Relaxed structures from a DFT study of one Xe atom in hydrogenated amorphous silicon carbonitride (SiCN:H) with 21% H (modelled as Si46N32C26H28)

They can include metastable forms, forms that only their symmetry keeps from distorting, and reference structures, such as a clean host or a free molecule. Many lattices were held, and may come from another functional. Learned potentials proposed many of the starting structures, and made any amorphous part.

A cell of the film with one added Xe (26 C, 28 H, 32 N, 46 Si and 1 Xe atoms), relaxed in r2SCAN+rVV10:
133
Lattice="11.2786 -0.0256 -0.1867 -0.0251 11.1966 0.0234 -0.1869 0.023 10.8884" pbc="T T T"
N 6.626 1.016 0.154
Si 1.864 2.576 0.206
H 0.19 6.093 0.18
Si 4.704 0.828 0.315
Si 3.623 5.85 0.301
Si 7.109 5.499 0.489
C 0.778 1.079 0.612
Si 0.488 4.686 0.565
H 2.412 8.109 0.575
C 3.437 7.752 0.768
H 1.468 0.264 0.896
Si 9.102 2.983 0.898
N 7.693 3.95 1.01
C 2.338 4.397 0.993
Si 6.986 8.334 1.032
N 7.717 9.927 1.006
C 5.278 5.429 1.184
H 5.208 4.33 1.259
N 10.468 4.008 1.367
N 7.861 6.861 1.403
H 10.493 10.334 1.416
Si 10.698 0.602 1.603
Si 7.522 0.209 1.844
H 4.6 1.088 1.756
C 8.957 1.388 1.937
H 7.19 3.718 1.868
H 2.611 1.286 2.334
N 5.792 8.486 2.26
Si 4.075 8.244 2.443
Si 2.676 3.921 2.765
Si 10.52 4.496 3.022
Si 5.2 5.569 3.038
C 2.76 2.067 3.074
Si 8.165 6.419 3.084
H 9.454 8.992 3.251
N 9.891 6.086 3.352
N 3.41 9.601 3.392
C -0.027 1.038 3.476
N 6.967 5.15 3.47
N 4.151 6.927 3.525
H 3.68 1.86 3.616
C 6.758 10.781 3.648
Si 9.586 1.783 3.677
C 1.029 4.15 3.704
N 4.11 4.376 3.672
N 9.328 3.5 3.847
Si 6.582 8.84 3.769
Si 1.199 2.261 4.032
C 10.061 8.996 4.169
Si 4.78 10.422 4.301
H 7.07 2.76 4.489
Si 10.624 7.203 4.503
C 7.65 7.518 4.473
Si 10.781 10.731 4.481
Si 7.795 4.033 4.572
Si 2.563 9.608 5.016
H 5.404 2.841 5.072
N 0.934 6.84 5.091
C 5.412 8.909 5.132
C 9.43 0.699 5.175
Si 1.208 5.132 5.238
Si 4.325 7.419 5.165
Si 7.726 0.003 5.322
H 5.923 1.175 5.291
H 10.567 3.701 5.364
Si 4.225 4.632 5.411
C 3.656 11.141 5.532
Si 8.848 8.411 5.558
C 0.973 10.386 5.643
N 1.369 2.1 5.74
N 5.204 6.014 5.707
N 6.594 1.042 6.044
H 4.022 2.467 6.004
C 4.928 3.095 6.024
C 11.115 4.37 6.037
Si 6.865 6.396 5.957
Si 2.065 0.602 6.072
N 2.725 5.027 6.101
N 9.841 7.06 6.136
C 2.953 8.134 6.153
C 7.911 4.893 6.299
C 7.953 9.743 6.501
Si 1.383 7.409 6.746
Si 6.276 9.017 6.703
Si 9.746 5.37 6.765
Si 9.817 0.986 6.995
H 3.52 8.564 6.991
Si 0.732 3.018 7.05
Si 5.944 2.118 7.219
N 6.74 7.468 7.326
Si 4.013 10.949 7.315
H 8.483 1.163 7.516
Si 0.653 10.211 7.522
N 10.777 2.178 7.75
N 5.115 9.721 7.702
N 1.16 6.051 7.828
N 0.685 8.551 7.834
N 10.311 10.694 7.775
C 2.19 0.122 7.889
Si 2.556 5.03 7.871
C 4.661 1.224 8.155
C 2.182 3.257 8.183
Si 7.807 4.378 8.197
Si 8.727 10.02 8.18
N 7.167 2.71 8.333
H -0.16 8.212 8.297
N 9.524 4.596 8.39
Si 2.943 1.619 8.72
H 0.865 6.394 8.739
H 5.381 9.749 8.673
H 5.15 0.743 9.003
H 4.477 6.311 8.98
Si 7.277 7.495 8.974
N 8.774 8.449 8.954
Si 10.238 3.162 9.077
H 1.632 3.529 9.094
H 2.923 7.019 9.087
H 6.078 5.782 9.195
C 3.438 6.064 9.238
H 3.429 8.809 9.214
N 7.686 11.052 9.218
C 7.143 5.699 9.464
Si 7.614 1.558 9.641
Xe 4.918 3.654 9.803
H 9.222 8.486 9.874
N 9.065 2.407 10.149
N 0.354 3.532 10.211
C 6.159 8.409 10.177
Si 4.301 8.781 10.399
H 0.307 0.854 10.459
N 3.039 1.602 10.487
Si 6.577 10.373 10.464
N 4.756 10.437 10.743

A cell of the film with one added Xe (26 C, 28 H, 32 N, 46 Si and 1 Xe atoms), relaxed in r2SCAN+rVV10:
133
Lattice="10.6766 -0.1583 -0.1676 -0.1569 11.6929 0.0446 -0.16 0.0459 11.3852" pbc="T T T"
Si 6.57 5.18 0.194
H 1.85 7.649 0.213
Si 3.735 9.567 0.197
C 6.69 11.186 0.194
H 2.186 1.462 0.257
C 3.666 11.362 0.326
H 7.446 0.377 0.45
H 1.196 4.73 0.421
Si 4.697 3.003 0.512
N 5.633 6.679 0.466
H 1.41 11.118 0.796
H 10.472 6.978 1.3
C 9.442 7.353 1.273
H 6.985 3.108 1.353
C 6.164 3.839 1.369
Si 9.345 9.166 1.441
N 4.892 9.095 1.549
H 9.838 0.636 1.694
N 3.869 2.135 1.77
Si 6.151 10.339 1.819
H 8.85 6.742 1.949
Si 3.953 0.411 2.028
Si 4.99 7.4 1.961
H 2.605 8.032 1.978
Si 1.028 11.179 2.203
H 2.628 6.323 2.316
H 0.494 1.856 2.407
H 5.951 4.086 2.411
C 7.751 9.552 2.395
C 0.039 0.866 2.516
C 3.146 7.264 2.54
N 0.09 9.741 2.453
H 6.256 0.872 2.626
H 3.916 2.657 2.65
H 6.922 6.088 2.691
C 5.637 0.026 2.98
H 3.876 4.818 3.004
H 8.062 10.367 3.085
N 2.517 11.507 3.141
C 6.279 6.76 3.272
Xe 9.231 4.332 3.426
Si 7.388 8.283 3.714
H 1.49 4.322 3.776
Si 10.404 8.965 3.844
N 3.958 4.844 4.017
Si 10.259 0.398 4.094
H 8.491 1.864 4.072
H 0.954 8.365 4.211
N 9.056 7.887 4.256
N 8.667 0.918 4.407
Si 2.933 7.684 4.377
H 1.394 2.011 4.676
Si 5.244 5.861 4.673
N 10.016 10.395 4.675
H 6.241 1.994 4.796
Si 2.369 4.935 4.802
Si 2.959 11.191 4.818
N 6.461 9.142 4.906
Si 5.861 0.566 4.977
C 3.283 9.394 5.091
N 0.645 1.611 5.239
N 1.807 6.577 5.191
N 4.384 7.208 5.171
H 7.532 6.554 5.602
Si 4.917 8.733 5.596
N 4.256 0.508 5.709
Si 8.775 7.289 5.867
N 1.752 11.152 6.012
Si 8.628 0.837 6.133
H 9.452 2.984 6.14
H 2.115 2.982 6.193
Si 9.988 9.855 6.346
C 2.496 3.987 6.358
C 5.564 5.247 6.425
Si 7.003 9.715 6.473
C 6.907 11.611 6.498
H 6.517 4.722 6.592
N 9.954 6.282 6.641
Si 0.872 7.078 6.58
N 0.65 8.81 6.591
Si 2.166 9.62 6.579
Si 1.039 0.707 6.669
N 8.795 2.467 6.727
C 8.552 8.846 6.936
C 10.06 -0.123 6.956
Si 4.291 3.988 7.052
H 7.698 6.019 7.309
C 5.548 8.845 7.348
Si 4.123 1.01 7.498
N 4.964 2.502 7.671
Si 5.577 6.873 7.721
Si 2.055 4.737 8.055
C 2.188 1.016 8.181
C 7.341 6.528 8.199
Si 6.949 0.331 8.306
C 1.452 6.479 8.253
C 2.783 9.54 8.327
Si 8.92 2.724 8.435
Si 10.238 6.002 8.405
N 3.646 4.576 8.48
Si 8.243 8.059 8.617
Si 4.597 9.813 8.619
Si 9.844 -0.079 8.752
N 9.125 4.453 8.765
C 5.013 11.617 8.782
N 7.363 1.973 8.883
N 10.13 1.604 9.105
Si 1.94 11.033 9.105
N 8.077 11.075 9.138
Si 2.61 7.769 9.204
Si 5.846 2.712 9.268
N 1.257 3.855 9.286
C 4.422 6.931 9.258
Si 1.144 2.141 9.406
Si 7.651 5.165 9.367
C 9.805 7.494 9.527
N 0.318 10.688 9.508
Si 4.383 5.163 9.825
C 6.057 4.42 9.854
C 7.293 8.409 10.238
N 4.698 9.34 10.306
Si 0.06 9.204 10.426
Si 5.544 7.855 10.464
Si 5.109 0.234 10.647
N 5.08 1.975 10.644
Si 7.757 10.176 10.593
C 1.912 8.532 10.917
N 1.628 2.215 11.044
Si 1.889 3.904 10.957
N 7.96 5.655 10.997
Si 8.613 7.216 10.976
N 3.557 4.353 11.181
N 9.391 9.826 11.238

A cell of the film with one added Xe (26 C, 28 H, 32 N, 46 Si and 1 Xe atoms), relaxed in r2SCAN+rVV10:
133
Lattice="10.6766 -0.1583 -0.1676 -0.1569 11.6929 0.0446 -0.16 0.0459 11.3852" pbc="T T T"
C 3.465 11.299 0.007
Si 3.684 9.488 0.099
C 6.63 11.159 0.106
Si 6.538 5.157 0.156
H 1.877 7.565 0.181
H 7.356 0.345 0.426
H 1.994 1.654 0.442
Si 4.624 2.977 0.441
H 1.182 4.913 0.359
N 5.617 6.658 0.461
H 1.26 11.099 0.759
C 6.052 3.847 1.313
H 10.477 7.022 1.33
C 9.417 7.308 1.311
H 6.865 3.133 1.485
N 4.804 9.061 1.454
Si 9.274 9.12 1.461
N 3.791 2.052 1.655
Si 6.052 10.303 1.669
Si 3.788 0.306 1.827
H 9.757 0.776 1.878
Si 4.934 7.392 1.93
H 8.881 6.639 1.981
H 2.568 8.059 1.989
Si 0.91 11.174 2.174
H 5.712 4.235 2.27
H 2.56 6.346 2.324
C 7.659 9.593 2.341
H 0.557 1.877 2.43
H 5.977 0.77 2.547
C 3.099 7.275 2.539
N -0.021 9.762 2.484
C 0.046 0.918 2.565
H 3.872 2.498 2.574
H 6.967 6.251 2.744
C 5.226 11.549 2.763
H 7.973 10.483 2.932
H 3.823 4.834 3.012
N 2.423 11.446 3.054
C 6.237 6.862 3.298
Si 7.295 8.433 3.728
H 1.369 4.393 3.809
Si 10.332 9.021 3.881
N 3.88 4.945 4.021
H 7.194 0.351 4.141
Si 10.425 0.462 4.187
H 0.807 8.322 4.246
N 8.934 8.001 4.284
H 9.005 2.137 4.362
Xe 6.578 3.07 4.445
Si 2.929 7.691 4.378
N 8.939 1.143 4.56
Si 5.213 5.903 4.681
N 10.054 10.458 4.737
Si 2.983 11.168 4.729
H 1.68 1.892 4.78
Si 2.303 4.983 4.808
Si 5.839 11.509 4.795
N 6.326 9.516 4.891
C 3.209 9.384 5.083
N 1.798 6.627 5.21
N 4.405 7.279 5.161
N 0.841 1.65 5.311
N 4.473 0.345 5.545
H 7.465 6.635 5.629
Si 4.845 8.806 5.64
Si 8.739 7.329 5.883
N 1.885 11.228 6.046
Si 8.735 0.857 6.238
H 2.036 3.046 6.195
H 9.573 3 6.281
C 2.48 4.024 6.347
Si 10.013 9.895 6.408
C 5.508 5.317 6.453
H 6.461 4.806 6.632
N 9.941 6.322 6.627
Si 0.862 7.132 6.59
N 0.66 8.864 6.643
Si 2.179 9.677 6.627
Si 7.025 9.771 6.586
C 7.036 11.601 6.608
Si 1.154 0.725 6.771
N 8.893 2.486 6.843
C 10.172 -0.106 7.048
Si 4.273 3.986 7.037
C 8.555 8.861 6.958
H 7.699 6.008 7.313
C 5.56 8.828 7.342
Si 4.278 0.958 7.4
N 5.025 2.504 7.591
Si 5.565 6.873 7.731
Si 2.052 4.755 8.042
C 1.454 6.496 8.238
C 7.339 6.53 8.196
C 2.261 1.034 8.272
Si 7.052 0.318 8.357
Si 10.241 6.006 8.408
C 2.803 9.581 8.367
Si 8.968 2.73 8.534
N 3.632 4.516 8.484
Si 8.255 8.046 8.634
Si 4.617 9.8 8.605
C 5.089 11.592 8.728
Si 9.942 -0.077 8.843
N 9.146 4.478 8.799
N 7.396 1.971 8.944
N 10.169 1.611 9.198
Si 5.855 2.706 9.227
C 4.408 6.912 9.248
Si 2.611 7.777 9.183
N 8.171 11.079 9.204
N 1.235 3.896 9.274
Si 1.178 2.181 9.448
Si 7.651 5.169 9.364
Si 2.072 11.106 9.356
C 9.811 7.487 9.541
N 0.401 10.716 9.644
C 6.05 4.415 9.81
Si 4.372 5.153 9.8
C 7.292 8.382 10.244
N 4.72 9.304 10.271
Si 5.069 0.221 10.549
Si 5.545 7.822 10.452
Si 0.076 9.196 10.451
N 5.024 1.963 10.569
Si 7.764 10.15 10.591
Si 1.845 4.016 10.944
C 1.91 8.47 10.907
N 7.937 5.641 11.002
Si 8.614 7.195 10.993
N 1.582 2.341 11.1
N 3.53 4.386 11.163
N 9.371 9.758 11.266

A cell of the film with one added Xe (26 C, 28 H, 32 N, 46 Si and 1 Xe atoms), relaxed in r2SCAN+rVV10:
133
Lattice="10.6766 -0.1583 -0.1676 -0.1569 11.6929 0.0446 -0.16 0.0459 11.3852" pbc="T T T"
Si 6.605 5.159 0.192
H 1.907 7.616 0.209
Si 3.783 9.545 0.192
C 6.732 11.167 0.195
H 2.206 1.467 0.288
C 3.71 11.339 0.313
H 7.493 0.356 0.447
H 1.228 4.732 0.401
Si 4.728 2.983 0.509
N 5.671 6.659 0.465
H 1.464 11.06 0.782
H 7.014 3.085 1.35
H 10.504 6.948 1.31
C 9.476 7.328 1.274
C 6.196 3.819 1.366
Si 9.386 9.141 1.443
N 4.94 9.079 1.545
H 9.89 0.591 1.677
N 3.9 2.11 1.76
Si 6.196 10.323 1.819
H 8.874 6.722 1.946
Si 3.994 0.388 2.021
Si 5.032 7.385 1.959
H 2.65 8.026 1.98
Si 1.083 11.139 2.188
H 2.666 6.316 2.316
H 0.56 1.813 2.39
H 5.982 4.066 2.409
C 7.797 9.538 2.396
C 0.095 0.827 2.491
C 3.188 7.255 2.541
N 0.135 9.708 2.452
H 6.301 0.859 2.621
H 3.902 2.634 2.641
H 6.964 6.073 2.688
C 5.683 0.012 2.977
H 3.924 4.808 2.993
H 8.11 10.355 3.083
N 2.57 11.461 3.124
C 6.324 6.747 3.269
Xe 9.268 4.314 3.415
Si 7.432 8.27 3.713
H 1.529 4.328 3.767
Si 10.453 8.947 3.846
N 4.005 4.834 4.007
Si 10.36 0.371 4.08
H 8.565 1.839 4.054
H 1 8.344 4.218
N 9.101 7.875 4.257
N 8.77 0.908 4.408
Si 2.975 7.675 4.378
Si 5.285 5.852 4.666
N 10.084 10.38 4.681
H 6.303 1.97 4.798
Si 2.418 4.92 4.794
Si 2.993 11.191 4.815
N 6.504 9.126 4.904
Si 5.91 0.541 4.978
C 3.325 9.387 5.093
N 0.796 1.557 5.213
N 1.853 6.561 5.191
N 4.428 7.197 5.17
H 0.375 2.485 5.274
H 7.578 6.536 5.599
Si 4.958 8.723 5.595
N 4.308 0.486 5.712
Si 8.82 7.275 5.867
N 1.782 11.14 6.006
Si 8.724 0.797 6.133
H 2.222 2.942 6.087
H 8.567 3.159 6.207
C 2.545 3.955 6.34
C 5.605 5.233 6.419
Si 10.039 9.831 6.355
Si 7.049 9.697 6.471
C 6.973 11.593 6.486
H 6.562 4.719 6.594
N 9.995 6.264 6.636
Si 0.917 7.057 6.578
N 0.696 8.789 6.599
Si 2.207 9.612 6.578
Si 1.084 0.692 6.686
N 9.005 2.407 6.74
C 8.596 8.826 6.936
Si 4.333 3.968 7.043
C 9.956 11.531 7.035
H 7.742 6.006 7.306
C 5.594 8.827 7.346
Si 4.171 0.992 7.496
N 5.016 2.485 7.664
Si 5.619 6.859 7.718
Si 2.091 4.697 8.038
C 2.239 0.993 8.192
C 1.494 6.447 8.246
C 7.382 6.509 8.199
Si 7.001 0.318 8.297
C 2.829 9.524 8.325
Si 10.281 5.979 8.399
Si 8.991 2.689 8.458
N 3.682 4.551 8.47
Si 8.286 8.039 8.617
Si 4.643 9.796 8.615
N 9.154 4.426 8.754
C 5.064 11.601 8.775
Si 9.731 11.575 8.82
N 7.408 1.964 8.885
N 10.176 1.565 9.124
Si 1.993 11.011 9.124
N 8.114 11.054 9.147
Si 2.654 7.745 9.197
Si 5.889 2.694 9.27
N 1.293 3.826 9.277
C 4.462 6.909 9.252
Si 1.192 2.113 9.411
Si 7.687 5.142 9.366
C 9.848 7.468 9.527
N 0.371 10.662 9.529
Si 4.417 5.142 9.815
C 6.091 4.403 9.852
C 7.335 8.383 10.238
N 4.745 9.318 10.3
Si 0.108 9.175 10.433
Si 5.585 7.831 10.459
Si 5.156 0.215 10.641
N 5.118 1.957 10.642
Si 7.794 10.151 10.597
Si 1.921 3.894 10.949
C 1.96 8.502 10.915
N 7.999 5.628 10.996
Si 8.653 7.19 10.975
N 1.662 2.205 11.051
N 3.59 4.335 11.173
N 9.431 9.798 11.239

A cell of the film with one added Xe (26 C, 28 H, 32 N, 46 Si and 1 Xe atoms), relaxed in r2SCAN+rVV10:
133
Lattice="10.6766 -0.1583 -0.1676 -0.1569 11.6929 0.0446 -0.16 0.0459 11.3852" pbc="T T T"
Si 3.755 9.522 0.14
H 2.263 1.434 0.212
Si 6.579 5.168 0.163
H 1.9 7.614 0.191
C 6.7 11.169 0.182
C 3.636 11.314 0.161
H 7.456 0.359 0.44
Si 4.791 2.957 0.362
H 1.277 4.7 0.515
N 5.632 6.657 0.452
H 1.376 11.03 0.75
H 7.059 3.11 1.34
C 6.208 3.804 1.313
H 10.519 6.963 1.257
C 9.471 7.289 1.27
Si 9.349 9.1 1.448
N 4.914 9.087 1.493
N 4.084 1.986 1.57
H 9.911 0.591 1.682
Si 6.182 10.301 1.788
Si 3.993 0.279 1.898
Si 4.972 7.4 1.942
H 8.93 6.641 1.956
H 2.631 8.204 2.017
Si 1.054 11.095 2.172
H 5.926 4.056 2.342
H 2.541 6.474 2.283
H 0.57 1.802 2.41
H 4.471 2.428 2.397
C 7.759 9.503 2.377
C 0.106 0.816 2.515
C 3.117 7.371 2.536
N 0.07 9.705 2.472
H 6.277 0.812 2.612
H 6.9 6.071 2.701
C 5.666 -0.047 2.943
H 3.733 4.794 3.037
H 8.074 10.33 3.05
N 2.591 11.317 3.022
C 6.254 6.756 3.266
Si 7.377 8.267 3.716
H 1.213 4.559 3.876
Si 10.375 8.987 3.872
N 3.763 5.138 3.99
Si 10.28 0.395 4.086
H 8.561 1.938 4.084
Xe 3.208 2.354 4.271
N 9.048 7.878 4.259
H 0.938 8.468 4.321
N 8.687 0.969 4.382
Si 2.949 7.717 4.393
Si 5.182 5.905 4.657
N 9.962 10.415 4.701
H 6.218 1.878 4.804
Si 2.206 5.095 4.846
Si 3 11.139 4.766
N 6.463 9.155 4.9
Si 5.942 0.424 4.994
C 3.267 9.388 5.115
N 1.776 6.724 5.244
N 4.388 7.251 5.218
N 0.592 1.617 5.293
H 0.065 2.474 5.463
H 7.555 6.515 5.59
Si 4.915 8.775 5.615
N 4.401 0.209 5.798
Si 8.783 7.277 5.867
N 1.743 11.212 5.919
Si 8.717 0.82 6.129
H 8.485 3.175 6.198
H 1.867 3.165 6.305
C 2.345 4.134 6.416
C 5.513 5.227 6.39
Si 9.973 9.867 6.382
Si 7.029 9.693 6.472
C 7.008 11.576 6.487
H 6.455 4.685 6.566
Si 0.873 7.17 6.641
Si 2.163 9.698 6.587
Si 1.045 0.706 6.694
N 8.988 2.447 6.706
N 9.979 6.309 6.656
N 0.648 8.889 6.673
C 8.557 8.823 6.94
Si 4.207 3.988 7.023
C 9.931 11.549 7.069
H 7.695 6.011 7.282
C 5.573 8.836 7.345
Si 4.186 0.944 7.478
N 4.955 2.495 7.571
Si 5.569 6.868 7.694
Si 2.032 4.817 8.118
C 2.227 1.016 8.184
C 7.336 6.516 8.175
Si 7.018 0.316 8.284
C 1.461 6.547 8.296
C 2.809 9.595 8.332
Si 8.981 2.722 8.426
Si 10.246 6.017 8.414
N 3.627 4.538 8.488
Si 8.245 8.041 8.615
Si 4.631 9.81 8.592
N 9.13 4.454 8.733
C 5.088 11.596 8.75
Si 9.889 -0.085 8.804
N 7.399 1.984 8.813
N 10.17 1.615 9.108
Si 5.87 2.71 9.15
C 4.427 6.916 9.235
Si 2.629 7.802 9.202
Si 2.002 11.07 9.201
N 8.118 11.08 9.175
N 1.252 3.899 9.344
Si 7.656 5.156 9.338
Si 1.185 2.171 9.405
C 9.81 7.491 9.532
N 0.367 10.71 9.583
C 6.068 4.403 9.805
Si 4.4 5.151 9.797
C 7.306 8.387 10.238
N 4.729 9.307 10.264
Si 5.562 7.826 10.44
Si 0.084 9.197 10.439
N 5.123 1.945 10.497
Si 5.15 0.21 10.58
Si 7.773 10.152 10.599
C 1.941 8.514 10.912
N 1.669 2.204 11.047
Si 1.932 3.897 10.995
N 7.963 5.64 10.966
Si 8.627 7.197 10.973
N 3.608 4.329 11.163
N 9.398 9.777 11.254

A cell of the film (26 C, 28 H, 32 N and 46 Si atoms), relaxed in r2SCAN+rVV10:
132
Lattice="10.6766 -0.1583 -0.1676 -0.1569 11.6929 0.0446 -0.16 0.0459 11.3852" pbc="T T T"
Si 6.572 5.173 0.19
H 1.876 7.63 0.203
Si 3.751 9.557 0.186
C 6.703 11.176 0.193
H 2.2 1.468 0.268
C 3.681 11.352 0.308
H 7.463 0.365 0.446
H 1.206 4.732 0.41
Si 4.707 2.994 0.509
N 5.635 6.67 0.459
H 1.431 11.067 0.778
H 10.524 6.994 1.256
C 9.477 7.321 1.268
H 6.997 3.108 1.369
C 6.173 3.836 1.372
Si 9.356 9.136 1.442
N 4.908 9.088 1.539
H 9.855 0.6 1.672
N 3.875 2.122 1.758
Si 6.165 10.329 1.815
Si 3.965 0.399 2.018
H 8.939 6.672 1.958
Si 4.997 7.393 1.954
H 2.62 8.053 1.976
Si 1.049 11.153 2.184
H 2.618 6.343 2.309
H 0.523 1.83 2.377
H 5.944 4.09 2.409
C 7.762 9.531 2.388
C 0.062 0.843 2.483
C 3.149 7.275 2.537
N 0.096 9.727 2.454
H 6.273 0.866 2.616
H 3.872 2.646 2.639
H 6.938 6.069 2.693
C 5.654 0.02 2.973
H 3.85 4.828 2.985
H 8.082 10.344 3.076
N 2.538 11.475 3.119
C 6.287 6.742 3.267
Si 7.396 8.268 3.71
H 1.393 4.37 3.806
Si 10.411 8.972 3.849
N 3.928 4.853 3.999
Si 10.327 0.4 4.073
H 8.611 1.952 4.074
H 0.969 8.39 4.232
N 9.069 7.884 4.254
N 8.754 0.996 4.399
Si 2.936 7.695 4.375
Si 5.228 5.857 4.658
N 10.021 10.409 4.677
H 6.257 1.989 4.79
Si 2.343 4.945 4.797
Si 2.958 11.206 4.81
N 6.471 9.135 4.897
Si 5.874 0.558 4.971
C 3.291 9.404 5.091
N 0.775 1.575 5.204
N 1.813 6.593 5.196
N 4.389 7.213 5.162
H 0.364 2.506 5.26
H 7.543 6.55 5.594
Si 4.924 8.736 5.589
N 4.274 0.498 5.709
Si 8.786 7.286 5.863
N 1.742 11.154 5.995
Si 8.695 0.835 6.125
H 2.179 2.964 6.092
H 8.56 3.201 6.211
C 2.501 3.977 6.341
C 7.106 -0.08 6.425
C 5.561 5.244 6.41
Si 9.996 9.855 6.354
Si 7.017 9.712 6.46
H 6.519 4.731 6.582
N 9.96 6.276 6.634
Si 0.877 7.081 6.58
N 0.654 8.813 6.601
Si 2.17 9.628 6.573
Si 1.053 0.71 6.68
N 8.981 2.439 6.743
C 8.56 8.84 6.933
Si 4.291 3.984 7.041
C 9.922 11.558 7.03
H 7.706 6.017 7.301
C 5.56 8.843 7.339
Si 4.138 1.006 7.492
N 4.979 2.501 7.662
Si 5.582 6.873 7.711
Si 2.053 4.716 8.041
C 2.207 1.007 8.186
C 1.459 6.465 8.246
C 7.345 6.522 8.193
Si 6.973 0.332 8.289
C 2.795 9.54 8.32
Si 10.246 5.993 8.398
Si 8.961 2.709 8.462
N 3.645 4.566 8.47
Si 8.251 8.051 8.614
Si 4.611 9.811 8.609
Si 9.856 -0.1 8.772
N 9.122 4.444 8.757
C 5.037 11.615 8.768
N 7.378 1.979 8.878
N 10.144 1.582 9.127
Si 1.958 11.025 9.119
N 8.084 11.067 9.144
C 4.429 6.923 9.247
Si 2.621 7.76 9.193
Si 5.857 2.707 9.265
N 1.26 3.841 9.282
Si 1.161 2.128 9.409
Si 7.652 5.159 9.364
C 9.813 7.481 9.522
N 0.335 10.675 9.523
C 6.059 4.415 9.849
Si 4.385 5.154 9.814
C 7.302 8.394 10.238
N 4.713 9.332 10.293
Si 0.075 9.186 10.426
Si 5.552 7.844 10.455
Si 5.129 0.227 10.637
N 5.094 1.968 10.641
Si 7.764 10.16 10.594
C 1.928 8.517 10.909
N 1.64 2.21 11.046
Si 1.897 3.9 10.953
N 7.963 5.644 10.993
Si 8.626 7.201 10.975
N 3.566 4.345 11.175
N 9.399 9.796 11.238

A cell of the film with one added Xe (26 C, 28 H, 32 N, 46 Si and 1 Xe atoms), relaxed in r2SCAN+rVV10:
133
Lattice="11.1336 0.1343 0.0898 0.134 11.1444 -0.0813 0.0886 -0.0813 11.3627" pbc="T T T"
H 3.262 3.059 0.122
C 9.51 6.247 0.207
H 4.357 6.591 0.225
H 1.194 1.546 0.264
H 8.773 1.626 0.348
H 10.191 5.437 0.477
Si 7.749 5.89 0.465
C 10.938 10.129 0.518
C 4.816 10.599 0.486
Si 1.558 10.288 0.609
N 6.99 7.427 0.855
C 1.658 0.913 1.028
Si 3.525 0.998 1.015
Si 6.252 3.472 1.032
C 9.688 7.538 1.05
C 8.253 10.251 1.046
Si 6.677 11.165 1.132
Si 4.111 8.828 1.251
N 7.602 4.501 1.521
N 6.435 1.814 1.571
Si 8.029 8.534 1.637
H 4.922 5.314 1.853
Si 9.845 10.613 1.888
H 1.038 6.276 1.973
C 2.465 9.387 1.987
H 3.947 3.889 2.135
C 4.976 4.263 2.184
N 10.268 0.98 2.698
Si 0.935 1.224 2.713
Si 10.102 7.24 2.728
N 4.817 8.211 2.741
N 6.317 10.85 2.729
C 3.784 1.267 2.824
N 0.49 6.35 2.828
Si 5.575 1.243 3.024
Si 8.428 4.562 3.147
N 10.456 9.099 3.16
N 1.591 2.913 3.286
N 9.885 3.69 3.343
Si 3.261 10.68 3.313
N 8.828 6.244 3.428
Si 1.134 9.248 3.392
Si 5.872 9.436 3.457
C 7.544 8.646 3.607
C 1.501 10.974 3.845
Si 9.747 2.028 3.951
Si 5.504 4.512 4.023
N 3.011 6.126 4.071
H 10.097 9.333 4.099
H 8.142 9.435 4.077
Si 3.07 2.446 4.151
Si 0.306 3.73 4.221
Si 4.32 7.261 4.16
Si 1.365 6.539 4.271
C 5.822 6.295 4.449
Si 7.569 6.994 4.407
C 4.536 10.17 4.524
C 7.208 3.952 4.576
N 5.783 1.526 4.67
N 1.293 8.198 4.771
N 11.059 2.406 5.077
N 8.689 1.423 5.199
C 4.186 3.755 5.203
Si 7.168 2.213 5.367
Si 4.53 0.618 5.504
N 2.908 1.359 5.523
Si 2.91 5.043 5.476
C 0.938 5.144 5.458
H 5.76 6.144 5.542
Si 1.472 0.287 5.676
H 9.863 4.535 5.911
N 8.092 6.545 6.027
C 3.918 7.904 6.028
H 6.422 8.896 6.103
Si 4.996 9.365 6.107
Si 7.693 4.835 6.253
Si 2.154 8.484 6.292
Si 10.011 2.016 6.373
C 9.248 3.881 6.535
N 11.13 0.592 6.63
N 2.302 10.158 6.639
H 4.244 7.09 6.68
H 3.182 5.591 6.826
H 7.663 7.102 6.769
N 6.463 2.173 6.994
Si 5.249 3.448 7.042
H 10.066 9.242 6.951
C 5.022 10.995 7.034
Si 0.575 5.793 7.394
H 8.773 11.113 7.429
N 6.376 4.724 7.502
C 1.077 7.643 7.633
Si 6.29 0.709 7.938
Si 3.351 10.843 7.871
H 2.365 2.027 8.031
H 1.592 4.943 8.064
Si 0.358 0.659 8.176
Si 9.673 3.963 8.242
Si 10.783 9 8.232
N 10.279 2.191 8.28
C 8.005 0.18 8.386
N 4.348 3.106 8.483
H 1.73 7.551 8.524
C 2.105 1.112 8.568
H 3.537 3.704 8.636
N 10.306 5.533 8.59
N 3.938 9.799 9.109
N 11.132 10.556 9.053
Si 8.775 1.806 9.223
N 8.318 3.494 9.172
Si 6.902 4.488 9.271
C 9.612 8.325 9.528
N 5.659 0.852 9.585
H 2.27 1.302 9.633
Si 8.34 9.833 9.646
Si 9.272 6.517 9.693
H 3.232 9.397 9.72
N 6.684 9.236 9.94
Si 4.982 2.394 9.97
C 7.366 6.103 9.962
Si 5.293 10.377 10.059
H 3.799 7.596 10.359
Si 10.142 10.877 10.516
N 6.062 3.589 10.602
Si 6.369 7.624 10.638
H 0.827 7.612 10.74
H 2.257 9.77 10.717
C 9.545 1.499 10.858
H 10.31 2.272 11.002
Xe 1.87 4.897 11.034
N 3.871 2.147 11.218
C 4.537 7.52 11.164
Si 10.665 8.395 11.184
